Relaxed surfaces of Zr5Sn9Pd6 (P2221)

Miller indices refer to the conventional cell with roughly a = 21.7 Å, b = 6.4 Å, c = 6.4 Å. A slab's termination, or an adsorbate's site, needn't be the most stable one. Unless it was free, the lattice is the bulk crystal's, which may come from another functional.

A (100) slab (12 Pd, 18 Sn and 10 Zr atoms), relaxed in r2SCAN:
40
Lattice="6.3664 0 0 0 6.373 0 0 0 33.942" pbc="T T F"
Sn 1.585 1.587 7.291
Sn 4.781 4.787 7.291
Sn 4.767 1.6 7.405
Sn 1.599 4.773 7.405
Pd 3.183 0 9.083
Pd 0 3.187 9.082
Zr 1.592 1.593 10.603
Sn 4.775 1.593 10.624
Sn 1.591 4.78 10.624
Zr 4.775 4.78 10.603
Pd 0 0 12.201
Pd 3.183 3.187 12.202
Sn 1.592 1.593 13.792
Zr 4.775 1.593 13.802
Zr 1.592 4.78 13.802
Sn 4.775 4.78 13.792
Pd 3.183 0 15.387
Pd 0 3.187 15.387
Zr 1.592 1.593 16.971
Sn 4.775 1.593 16.971
Sn 1.592 4.78 16.971
Zr 4.775 4.78 16.971
Pd 0 0 18.555
Pd 3.183 3.187 18.555
Zr 4.775 1.593 20.14
Zr 1.592 4.78 20.14
Sn 1.592 1.593 20.15
Sn 4.775 4.78 20.15
Pd 3.183 0 21.74
Pd 0 3.187 21.741
Zr 1.592 1.593 23.339
Sn 4.775 1.593 23.318
Sn 1.591 4.78 23.318
Zr 4.775 4.78 23.339
Pd 0 0 24.86
Pd 3.183 3.187 24.859
Sn 4.767 1.586 26.537
Sn 1.599 4.787 26.537
Sn 1.585 1.6 26.651
Sn 4.781 4.773 26.651
